Relaxed structures from a DFT study of an O vacancy near the interface of amorphous Al2O3 on amorphous InGaZn4O7

They can include metastable forms and reference structures, such as a clean host or a free molecule. Learned potentials proposed many of the starting structures, and made any amorphous part.

A periodic cell (Al52Ga11In11O154Zn44, charge +1, net moment 1 μB), relaxed in HSE06:
272
Lattice="11 0 0 0 11 0 0 0 25.5228" pbc="T T T"
Al 3.593 1.386 0.067
O 5.556 3.977 0.141
Zn 3.594 4.435 0.054
O 8.539 7.754 0.148
Zn 0.545 1.379 0.262
Al 10.65 4.586 0.348
Zn 2.172 7.012 0.426
Zn 5.07 8.636 0.394
Ga 6.636 0.5 0.529
Zn 10.477 7.886 0.507
O 6.98 9.728 0.564
In 7.51 5.79 0.668
O 3.184 8.867 0.78
O 2.985 5.629 1.42
O 5.981 7.202 1.389
Zn 8.619 2.265 1.504
O 3.962 1.885 1.71
O 10.428 1.536 1.863
O 6.856 1.353 2.122
O 7.754 3.947 2.065
O 10.857 4.459 2.12
O 0.878 7.584 2.084
In 7.74 8.422 2.116
In 5.712 3.196 2.299
Zn 4.457 6.512 2.393
O 8.597 6.535 2.489
Zn 1.367 5.657 2.596
Zn 2.381 8.899 2.662
Zn 10.742 10.865 2.82
O 9.551 9.316 2.941
O 1.699 10.682 3.023
Ga 3.067 0.96 3.072
Zn 0.341 2.774 3.193
O 4.87 4.868 3.317
In 8.94 4.808 3.626
Zn 10.54 7.698 3.566
O 3.811 7.907 3.626
O 6.978 9.566 3.635
O 2.183 2.434 3.818
O 4.428 10.99 3.819
Zn 6.335 0.627 3.868
O 5.528 2.517 4.388
Zn 5.288 8.958 4.439
O 1.962 5.45 4.458
Ga 8.663 9.982 4.603
O 10.198 3.364 4.707
In 3.443 3.846 4.684
O 10.295 0.125 4.789
Zn 5.775 5.722 4.829
O 0.972 8.376 4.85
O 9.965 6.311 4.981
Zn 2.638 7.275 5.088
O 7.694 0.409 5.345
O 7.593 5.002 5.276
Zn 1.037 10.317 5.251
O 6.384 7.376 5.539
Zn 4.32 0.526 5.695
In 0.384 4.814 5.754
O 8.952 8.628 5.823
Zn 9.444 1.566 5.886
Ga 8.158 6.846 5.888
O 4.682 4.651 6.095
O 2.473 0.249 6.187
In 6.477 3.23 6.181
O 5.074 9.747 6.212
In 10.793 7.942 6.587
O 1.88 3.589 6.671
O 3.293 7.701 6.85
Zn 6.658 10.792 6.901
O 5.426 1.455 7.035
Zn 1.542 1.683 6.958
O 8.215 2.438 7.138
Zn 5.357 8.095 7.19
O 0.594 6.17 7.425
O 0.826 9.484 7.436
Zn 2.888 9.597 7.385
O 10.751 1.467 7.572
O 8.748 6.842 7.714
Zn 4.721 5.112 7.973
O 6.28 4.02 8.214
Zn 2.36 6.787 8.241
O 6.816 9.657 8.447
Zn 9.733 2.853 8.494
Ga 2.02 3.822 8.525
O 5.64 6.751 8.527
Zn 4.264 1.171 8.556
Zn 0.097 10.827 8.595
Zn 7.023 2.324 8.772
Zn 7.35 5.601 8.797
Zn 10.29 5.702 8.942
O 3.884 10.289 8.932
O 2.63 2.135 8.96
O 3.162 5.106 9.145
In 8.357 8.468 9.059
O 8.832 4.441 9.33
O 0.449 4.001 9.418
O 9.564 10.066 9.664
O 5.72 1.369 9.921
O 2.403 7.7 9.888
O 8.629 1.998 10.066
Zn 5.729 10.211 10.06
O 1.217 10.94 10.233
O 10.487 7.093 10.29
O 7.578 7.078 10.39
Zn 5.582 7.272 10.381
Ga 8.594 0.305 10.739
In 2.889 9.586 10.668
In 2.196 1.657 10.981
Ga 8.495 3.64 11.061
Ga 1.125 7.22 11.075
Zn 3.524 5.09 11.169
O 4.794 8.819 11.244
Zn 10.853 9.931 11.301
Ga 5.481 2.391 11.396
O 6.685 3.8 11.37
Zn 0.474 4.341 11.362
O 7.189 10.392 11.361
O 3.809 3.175 11.659
Zn 9.012 6.921 11.693
O 9.675 4.858 11.818
O 3.487 0.278 11.852
O 4.986 6.109 11.929
O 1.751 5.733 12.072
O 1.193 8.778 12.053
O 9.769 0.273 12.164
O 0.75 2.581 12.152
Zn 6.501 5.229 12.714
O 9.342 8.524 12.802
Zn 4.738 7.808 12.945
Ga 10.222 1.823 13.031
O 8.547 2.6 12.951
Zn 7.818 9.656 13.001
O 5.683 1.53 13.136
Al 4.128 0.524 13.445
O 8.057 6.13 13.501
Zn 9.731 5.197 13.739
Zn 0.028 8.578 13.684
Zn 4.245 3.288 13.822
O 3.033 7.529 13.89
Al 2.03 6.066 13.984
Ga 7.132 2.365 14.089
O 6.33 8.282 14.11
Zn 1.548 2.7 14.183
O 3.199 1.684 14.287
O 6.158 3.983 14.28
O 2.765 4.465 14.283
O 0.28 6.674 14.269
O 4.234 9.974 14.37
O 0.148 1.26 14.45
O 10.744 3.824 14.455
O 7.246 10.554 14.678
Al 7.659 7.272 14.77
O 1.236 9.638 14.848
Al 2.847 8.923 14.933
Al 5.806 9.664 15.211
Al 0.385 0.014 15.574
O 7.776 1.868 15.802
O 8.885 7.9 15.855
Al 8.155 0.176 16.002
Al 5.887 4.689 15.954
O 6.835 6.273 15.956
O 9.742 10.451 16.041
O 4.422 5.726 16.074
O 1.911 6.035 16.062
Al 0.276 6.675 16.064
O 4.585 3.269 16.174
Al 10.857 3.799 16.163
Al 3.038 4.453 16.161
O 1.583 3.268 16.335
O 5.313 0.224 16.497
O 10.165 5.444 16.638
O 3.123 8.427 16.596
O 6.18 8.847 16.847
O 0.976 0.596 17.035
O 7.347 4.146 17.017
Al 9.681 8.944 16.966
Al 4.825 1.819 17.085
O 0.265 8.156 17.053
O 9.816 2.981 17.261
Al 3.462 6.572 17.367
Al 6.441 7.176 17.413
Al 7.935 2.53 17.53
Al 1.709 2 17.584
Al 8.633 5.255 17.557
O 7.676 10.95 17.743
Al 1.829 8.619 17.801
Al 6.017 10.316 17.814
O 3.37 1.421 18.046
O 3.151 4.789 17.963
O 6.112 2.268 18.279
O 7.749 6.549 18.407
O 5.013 6.909 18.413
O 2.373 7.213 18.644
O 9.446 9.437 18.67
O 1.973 9.994 18.817
O 1.109 2.962 18.927
O 8.798 1.862 19.042
Al 10.198 3.066 19.108
Al 3.258 0.085 19.195
O 9.127 4.556 19.162
O 4.865 10.153 19.183
Al 8.932 0.121 19.269
Al 2.488 4.247 19.465
Al 5.635 3.21 19.707
O 6.336 4.849 20.018
Al 5.126 6.173 20.021
O 3.876 3.206 20.099
O 1.105 5.291 20.084
Al 8.1 5.638 20.131
Al 9.936 8.508 20.062
O 0.636 8.337 20.198
O 10.646 0.232 20.294
Al 1.948 6.965 20.347
O 9.107 7.082 20.416
Al 1.133 10.066 20.489
O 3.547 5.716 20.623
Al 4.755 8.953 20.617
O 7.736 10.823 20.609
O 2.487 0.303 20.776
O 10.536 3.009 20.923
O 5.747 7.522 21.015
O 3.112 8.5 21.023
O 5.799 2.139 21.096
Al 6.294 0.522 21.312
Al 0.575 4.33 21.433
Al 10.758 1.426 21.673
O 9.521 9.19 21.65
O 5.216 10.206 21.716
Al 4.095 2.72 21.849
O 2.222 3.757 22.04
O 8.351 5.569 22.005
O 1.797 6.649 22.149
Al 8.97 7.323 22.18
Al 8.496 10.496 22.27
O 0.914 10.074 22.392
Al 3.274 5.394 22.502
Al 2.329 0.333 22.582
O 9.266 1.15 22.557
O 3.897 1.22 22.794
O 4.691 4.144 22.789
Al 2.877 8.103 22.777
O 1.081 1.644 22.892
O 10.776 4.801 22.944
O 6.888 0.427 23.01
O 7.583 8.021 22.966
O 4.19 6.913 23.072
Al 5.926 7.338 23.059
Al 8.945 4.624 23.338
O 10.395 7.472 23.251
O 7.557 3.405 23.385
Al 10.623 9.273 23.433
O 3.202 9.88 23.516
Al 4.942 10.587 23.481
Al 7.983 1.719 23.629
Al 0.791 6.349 23.671
Al 1.646 3.297 23.801
O 8.971 9.951 23.916
Al 6.031 4.282 23.96
O 2.269 5.115 24.067
O 6.501 5.954 24.121
O 5.7 8.937 24.075
O 1.892 7.881 24.24
Al 7.694 8.899 24.572
O 3.013 2.784 24.79
O 5.033 0.461 25.094
O 0.366 3.175 25.083
O 9.047 4.764 25.108
O 0.271 9.523 25.127
Al 2.081 9.598 25.058
O 8.034 1.466 25.321
O 0.311 6.147 25.418
O 2.149 0.359 25.495

A periodic cell (Al104Ga22In22O309Zn88, charge +2), relaxed in HSE06:
545
Lattice="11 11 0 -11 11 0 0 0 25.5228" pbc="T T T"
Al 3.634 12.368 0.005
Zn 3.589 15.399 0.036
Zn 3.577 4.428 0.089
O -8.849 11.312 0.097
Al -7.437 12.373 0.114
O 5.567 14.984 0.148
O -2.471 7.788 0.155
Zn 0.553 12.345 0.173
O -5.479 14.907 0.173
O -2.467 18.735 0.163
Al -0.344 15.555 0.336
Al -0.377 4.693 0.409
Zn 2.208 7.008 0.378
Zn -0.516 7.955 0.44
Zn -5.943 8.632 0.395
Zn 5.094 8.649 0.362
Zn 2.202 17.941 0.394
Ga -4.381 11.522 0.517
Ga 6.678 11.503 0.452
Zn -0.522 18.862 0.507
In -3.492 5.846 0.648
O 7.004 9.729 0.551
O -4.016 9.758 0.577
In -3.466 16.8 0.655
O -7.827 8.806 0.82
O 3.207 8.867 0.767
O 2.981 5.655 1.442
O -5.022 7.215 1.418
O 6.001 7.199 1.405
Zn -2.394 13.301 1.409
Zn 8.637 13.29 1.384
O 2.983 16.582 1.436
O 3.963 12.899 1.661
O -0.559 1.563 1.777
O -0.575 12.557 1.803
O -7.023 12.869 1.753
O -3.209 3.965 2.043
O 0.877 7.633 2.109
In 7.746 8.443 2.091
In -3.269 8.46 2.105
O -4.127 12.37 2.119
O 6.875 12.358 2.064
O -3.237 14.982 2.068
O -0.156 15.447 2.122
O 0.865 18.567 2.127
O -0.186 4.564 2.193
In 5.754 14.202 2.239
In -5.28 14.202 2.279
Zn 4.464 6.535 2.387
Zn 4.438 17.521 2.383
O -2.408 6.586 2.529
Zn 1.369 5.731 2.604
Zn 2.392 8.918 2.606
Zn 1.344 16.661 2.582
O -2.34 17.585 2.55
Zn -8.643 8.875 2.654
Zn 10.711 10.902 2.716
Zn -0.303 10.894 2.75
O -1.463 9.352 2.934
O -1.45 20.352 2.916
O 1.679 10.706 3.016
Ga 3.07 11.984 3.013
Zn 0.319 2.792 3.119
O -9.322 10.669 3.073
Ga -7.951 11.96 3.077
Zn 0.325 13.771 3.164
O 4.864 4.88 3.31
O 4.894 15.873 3.282
Zn -0.491 7.717 3.55
In -2.048 4.828 3.611
O -7.201 7.902 3.645
O 3.803 7.928 3.626
O -4.039 9.597 3.633
O 6.968 9.581 3.611
In -2.058 15.821 3.634
Zn -0.518 18.694 3.562
O 2.159 2.445 3.814
O 4.395 11.025 3.821
Zn 6.311 11.637 3.819
O 2.182 13.446 3.788
O -6.606 11.009 3.876
Zn -4.699 11.654 3.87
O 5.55 13.544 4.334
Zn -5.702 8.944 4.436
Zn 5.321 8.925 4.43
O -5.454 13.549 4.372
O 1.967 16.442 4.449
O 1.969 5.469 4.466
In 3.442 3.851 4.639
Ga -2.355 10.014 4.586
Ga 8.657 10.012 4.563
In 3.472 14.85 4.595
O -0.785 3.38 4.695
O 10.279 11.16 4.745
O -0.792 14.379 4.699
Zn -5.214 5.701 4.806
O -0.721 11.169 4.754
Zn -5.235 16.707 4.833
O 0.942 8.407 4.878
O 0.932 19.385 4.886
O -1.027 6.32 4.998
O -1.028 17.293 5.024
Zn 2.621 7.317 5.081
Zn -9.953 10.348 5.082
Zn 1.056 10.363 5.07
Zn 2.604 18.289 5.088
O -3.397 5.005 5.269
O 7.675 11.424 5.321
O -3.411 16.012 5.284
O -3.317 11.429 5.358
O -4.639 7.356 5.531
O 6.356 7.363 5.548
In 0.388 4.818 5.729
Zn 4.245 11.442 5.713
In 0.394 15.817 5.737
O -2.058 19.624 5.748
O -2.065 8.635 5.777
Zn -6.753 11.431 5.764
Ga -2.859 6.857 5.873
Zn -1.581 12.556 5.914
Zn 9.428 12.551 5.89
Ga -2.866 17.861 5.891
O -6.356 15.638 6.089
O 4.647 15.64 6.061
O -5.878 9.721 6.215
O 5.109 9.737 6.18
O -8.617 11.174 6.232
O 2.385 11.193 6.21
In -4.554 14.22 6.188
In 6.452 14.205 6.16
In -0.241 7.946 6.586
In -0.25 18.947 6.603
O 1.813 3.563 6.675
O 1.792 14.563 6.695
O 3.244 7.721 6.858
Zn -4.351 10.807 6.917
Zn 6.645 10.814 6.885
O 3.241 18.711 6.858
Zn 1.507 1.647 7.011
O -5.631 12.452 7.023
O 5.356 12.452 6.995
Zn 1.507 12.648 7.016
O 8.184 13.425 7.128
Zn -5.719 8.068 7.172
Zn 5.302 8.126 7.207
O -2.809 13.454 7.154
O 0.561 6.149 7.411
O 0.569 17.147 7.418
Zn -8.261 9.566 7.483
Zn 2.725 9.57 7.456
O -0.296 1.435 7.598
O 0.737 9.382 7.626
O -0.302 12.457 7.605
O -2.269 6.893 7.704
O -2.257 17.918 7.719
O 0.753 20.357 7.657
Zn 4.687 16.101 7.948
Zn 4.694 5.129 7.968
Zn 2.313 6.788 8.246
O 6.256 15.026 8.169
O -4.734 15.053 8.2
Zn 2.309 17.788 8.252
Zn -1.303 2.833 8.516
Ga 1.989 3.818 8.521
O -5.394 6.75 8.517
O 5.61 6.772 8.523
O -4.174 9.747 8.508
O 6.794 9.704 8.459
Zn 4.228 12.162 8.547
Zn -1.296 13.854 8.544
Ga 1.968 14.819 8.536
Zn -6.754 12.175 8.579
Zn 0.029 10.828 8.651
Zn 0.048 21.819 8.674
Zn -3.682 5.615 8.785
Zn 6.994 13.345 8.782
Zn -3.996 13.37 8.799
Zn -3.673 16.641 8.814
Zn -0.738 5.703 8.948
O -7.153 10.293 8.941
O 3.826 10.288 8.904
O -8.419 13.116 8.931
O 2.578 13.124 8.94
Zn -0.729 16.715 8.942
O 3.127 5.11 9.121
In -2.662 8.503 9.07
In 8.336 8.534 9.108
O 3.13 16.099 9.117
O -2.204 4.453 9.301
O -2.192 15.472 9.346
O 0.415 3.997 9.412
O 0.417 15.013 9.463
O -1.499 10.104 9.736
O 9.525 10.112 9.746
O 2.401 7.704 9.894
O -5.306 12.426 9.936
O 5.67 12.395 9.913
O 2.444 18.68 9.908
Zn -5.295 10.252 10.104
Zn 5.732 10.262 10.095
O -2.414 13.044 10.099
O 8.574 13.021 10.063
O -0.54 7.114 10.27
O -9.801 10.955 10.292
O 1.171 10.979 10.267
O -0.503 18.09 10.276
O -3.458 7.106 10.376
Zn -5.461 7.289 10.372
Zn 5.537 7.301 10.376
O -3.449 18.105 10.389
In -8.142 9.604 10.697
In 2.858 9.611 10.667
Ga -2.459 11.359 10.802
Ga 8.601 11.371 10.857
In -8.813 12.676 10.997
In 2.156 12.693 10.999
Ga -2.558 3.659 11.063
Ga 1.096 7.252 11.064
Ga -2.545 14.696 11.101
Ga 1.122 18.248 11.069
Zn 3.494 5.114 11.198
O 4.782 8.866 11.232
Zn 3.481 16.106 11.159
O -6.229 8.835 11.259
O 6.617 14.856 11.309
Zn 0.462 4.361 11.357
Zn -0.192 9.985 11.366
O 7.177 10.442 11.413
O -3.878 10.478 11.447
Ga 5.421 13.433 11.384
Ga -5.558 13.482 11.398
O -4.357 14.898 11.383
Zn 0.42 15.411 11.416
Zn -0.185 20.961 11.431
O -7.254 14.193 11.581
O 3.739 14.198 11.614
Zn -2.017 6.956 11.676
Zn -2 17.947 11.683
O -1.347 4.88 11.777
O 3.47 11.302 11.821
O -6.066 6.131 11.927
O 4.953 6.163 11.927
O -7.485 11.302 11.858
O -1.385 15.949 11.867
O 1.169 8.806 12.039
O 1.721 5.768 12.063
O 1.747 16.781 12.112
O 1.219 19.774 12.073
O 0.787 2.643 12.197
O -1.272 11.34 12.215
O 9.841 11.437 12.204
O 0.71 13.64 12.161
O -1.617 19.639 12.614
Zn -4.537 5.247 12.706
O -1.652 8.567 12.782
Zn -4.515 16.342 12.753
O -2.552 2.618 12.87
Zn -6.339 7.809 12.939
O -2.491 13.661 12.917
Zn 4.73 7.874 12.959
Zn 7.729 9.573 13.03
Zn -3.199 9.661 13.023
Ga -0.807 2.013 13.131
O 5.615 12.584 13.123
Ga -0.809 12.906 13.078
O -5.331 12.657 13.159
Al 4.082 11.539 13.428
Al -6.822 11.555 13.44
O -2.96 6.152 13.463
O -2.993 17.251 13.623
Zn -1.248 5.303 13.692
Zn 0.037 8.592 13.693
Zn -0.063 19.505 13.696
Zn -1.343 16.288 13.822
O 3.016 7.568 13.876
Zn 4.231 14.277 13.906
Al 2.037 6.094 13.991
O -4.659 8.214 14.041
Zn -6.68 14.285 14.004
Al 2.046 17.114 14.033
Zn 1.606 2.693 14.145
O 6.311 8.332 14.121
Ga 7.093 13.377 14.073
Ga -3.864 13.502 14.112
O 3.059 18.583 14.076
O 2.761 4.459 14.228
O 3.12 12.699 14.23
Zn 1.501 13.742 14.191
O 0.248 6.674 14.258
O -7.772 12.66 14.329
O 6.135 15.018 14.266
O -4.802 15.119 14.329
O 2.737 15.502 14.329
O -0.48 3.756 14.36
O -6.751 10 14.392
O 4.221 10.015 14.372
O -0.38 14.815 14.434
O 0.316 17.666 14.355
O 0.135 1.357 14.524
O 0.137 12.279 14.46
O 7.25 10.615 14.65
O -3.875 10.535 14.728
O 1.129 20.669 14.707
Al -3.34 7.233 14.778
O 1.248 9.648 14.841
Al 2.863 8.935 14.968
Al -8.245 9.069 14.969
Al -3.444 18.34 14.964
Al -5.204 9.485 15.15
Al 5.791 9.779 15.278
Al -10.626 11.022 15.516
Al 0.376 11.011 15.563
O -1.999 18.978 15.731
O -3.251 12.872 15.764
O 7.762 12.91 15.754
O -4.235 6.293 15.943
O -2.125 7.88 15.869
O -1.276 10.412 15.941
Al -2.841 11.183 15.948
O 4.394 5.754 16.015
O 1.903 6.047 15.982
Al 8.14 11.218 16.002
Al 5.896 15.66 15.971
Al -0.268 3.757 16.069
Al 2.997 4.493 16.113
Al 0.28 6.679 16.075
O 9.778 10.549 16.13
O 4.565 14.216 16.117
O -6.375 14.314 16.145
Al -5.091 15.808 16.05
O 1.478 3.323 16.22
Al -0.252 14.812 16.151
Al 3.007 15.387 16.192
O 4.405 16.659 16.192
O 1.957 17.094 16.214
Al 0.291 17.687 16.166
O 1.489 14.295 16.32
O -4.067 17.362 16.284
O -0.846 5.422 16.586
O 3.153 8.423 16.619
O 5.301 11.179 16.575
O -0.911 16.468 16.627
O 6.329 8.905 16.729
O -8.138 9.213 16.731
O -4.918 8.823 16.819
O -9.633 11.539 16.84
O -6.132 11.163 16.886
O -3.588 4.174 16.96
Al -1.301 8.952 16.955
O -3.653 15.128 16.998
Al -1.327 19.973 16.959
O 0.296 8.171 17.059
O 0.897 11.549 17.069
Al 4.809 12.792 17.131
O 0.266 19.192 17.117
O -1.168 2.882 17.244
Al -6.208 12.953 17.203
O -1.174 13.876 17.24
Al 3.509 6.528 17.404
Al -4.584 7.16 17.433
Al 1.63 2.153 17.534
Al -8.004 10.89 17.486
Al -3.046 13.54 17.536
Al 7.904 13.518 17.527
Al -2.54 16.408 17.519
Al -2.348 5.28 17.562
O -3.334 10.96 17.64
Al 1.595 13.003 17.562
Al 3.477 17.307 17.577
O 7.68 11.091 17.724
O 3.063 4.738 17.903
Al 6.404 7.495 17.856
Al 1.889 8.645 17.865
Al -4.942 10.285 17.866
O -7.75 12.644 17.925
Al 6.05 10.272 18.001
O 3.262 12.555 17.973
O 3.119 15.623 18.047
O 6.111 13.43 18.209
Al 1.665 19.687 18.16
O -4.855 13.266 18.29
O -3.242 6.57 18.397
O 5.009 6.568 18.455
O -5.971 6.819 18.477
O 2.385 7.175 18.636
O 9.308 9.378 18.628
O -3.252 17.612 18.629
O -1.522 9.467 18.654
O 2.482 18.253 18.651
O 1.013 3.017 18.887
O 2.204 10.036 18.852
O -8.792 10.204 18.93
O 1.057 13.928 18.96
Al -0.84 3.062 19.147
O -1.826 4.6 19.149
O 5.948 8.847 19.097
O -2.223 12.86 19.06
O 8.723 12.938 19.087
Al -0.837 14.08 19.107
O -1.889 15.554 19.064
Al 8.864 11.151 19.237
Al -2.016 11.135 19.292
O 5.082 11.182 19.339
Al 3.322 11.338 19.264
Al 2.489 4.227 19.461
O -5.537 10.041 19.455
Al 2.456 15.108 19.582
Al 5.705 14.191 19.732
Al -5.339 14.071 19.794
O 0.703 19.538 19.893
Al -1.053 19.526 20.016
O -4.604 4.835 20.059
O 1.136 5.271 20.132
Al -2.852 5.657 20.148
Al 5.179 5.916 20.095
Al -5.823 6.125 20.11
O 0.71 8.405 20.135
Al -1.009 8.546 20.066
O -7.125 14.192 20.098
O -4.583 15.652 20.077
O 1.129 16.319 20.052
O 10.49 11.177 20.151
O 3.929 14.145 20.178
Al -2.807 16.622 20.157
O -0.321 11.268 20.276
Al 2.044 6.948 20.364
O -1.867 7.125 20.413
Al -9.881 10.322 20.392
Al 2.046 17.936 20.369
Al 1.19 10.136 20.452
O 7.704 10.811 20.541
O -1.555 17.942 20.454
Al 5.031 8.649 20.594
Al -6.244 8.901 20.629
O -3.19 10.78 20.597
O 3.546 5.616 20.661
O 3.568 16.697 20.656
O 2.443 11.425 20.793
Al 6.095 11.389 20.907
O -0.504 14.068 20.942
O -0.441 2.972 20.959
O 3.294 8.349 20.988
O -7.899 8.448 21.025
Al -4.834 11.225 21.047
O -5.25 7.463 21.098
O -9.313 11.848 21.108
O -5.324 12.892 21.078
O 5.939 13.142 21.135
O 5.841 7.157 21.19
Al 0.496 15.441 21.431
Al 0.592 4.288 21.463
Al -0.098 1.347 21.633
O -1.558 20.132 21.599
O -1.425 9.211 21.67
O 5.277 10.005 21.66
Al -0.233 12.469 21.671
O -5.9 10.078 21.834
Al -7.009 13.599 21.829
Al 4.324 13.65 21.882
O -2.6 5.591 22.011
O 2.126 14.85 22.008
O -2.661 16.565 21.995
O 2.183 3.654 22.128
O 1.744 17.671 22.148
O 1.831 6.646 22.159
Al -2.018 7.353 22.186
Al 8.432 10.505 22.181
Al -1.976 18.32 22.159
Al -2.527 10.502 22.267
O 0.969 10.079 22.369
O 0.845 20.995 22.436
Al 3.286 5.334 22.54
O 9.287 12.108 22.465
Al 3.253 16.384 22.52
Al 2.37 11.333 22.581
O -1.722 12.15 22.551
Al 2.977 8.073 22.761
Al -8.87 11.362 22.765
O -7.238 12.145 22.836
O 3.986 12.16 22.753
O -6.336 15.031 22.799
O 4.703 15.134 22.814
Al 2.833 19.126 22.8
O -4.133 11.344 22.932
O 6.841 11.369 22.936
O 1.103 12.648 22.905
O -0.199 4.798 22.976
O 7.623 7.897 23.015
O -3.419 8.04 22.964
O -0.279 15.851 22.973
O -6.852 6.917 23.109
Al 5.976 7.195 23.077
Al -5.099 7.362 23.068
O 4.211 6.826 23.173
Al -2.023 4.622 23.34
O -0.588 7.489 23.256
Al -2.117 15.622 23.346
O -0.621 18.491 23.313
O 0.889 1.606 23.371
O -3.421 3.419 23.377
Al -0.36 9.303 23.382
Al 5.081 10.563 23.383
O -3.478 14.375 23.358
O 3.268 9.863 23.486
Al -6.123 10.618 23.492
Al -3.091 12.674 23.541
Al 7.952 12.683 23.485
Al -0.427 20.281 23.481
O -7.87 9.857 23.594
Al 0.808 6.371 23.662
Al 0.756 17.357 23.687
Al 1.656 14.291 23.752
Al 1.598 3.327 23.91
O 8.929 9.945 23.871
O -2.014 9.957 23.92
Al -5.006 15.183 23.977
Al 6.064 15.291 23.967
O 2.268 5.123 24.104
O -4.509 5.973 24.137
O -5.302 8.925 24.124
O 5.754 8.871 24.073
O 2.263 16.113 24.085
O 1.927 7.897 24.217
O -4.467 16.836 24.178
O 1.854 18.855 24.277
Al 7.684 8.869 24.536
Al -3.325 8.935 24.558
O 3.053 13.762 24.713
O -8.018 13.78 24.869
Al 2.129 9.594 24.999
O -1.957 4.828 25.117
Al -8.944 9.57 25.117
O 0.305 9.563 25.091
O 5.063 11.428 25.059
O -5.99 11.476 25.109
O 0.407 14.168 25.077
O -1.96 15.704 25.129
O 0.39 3.31 25.249
O 8.04 12.486 25.217
O 0.238 20.526 25.186
O -3.018 12.486 25.262
O 0.319 6.221 25.434
O 0.304 17.126 25.45
Zn 0.474 1.365 25.507
O 2.185 11.35 25.473
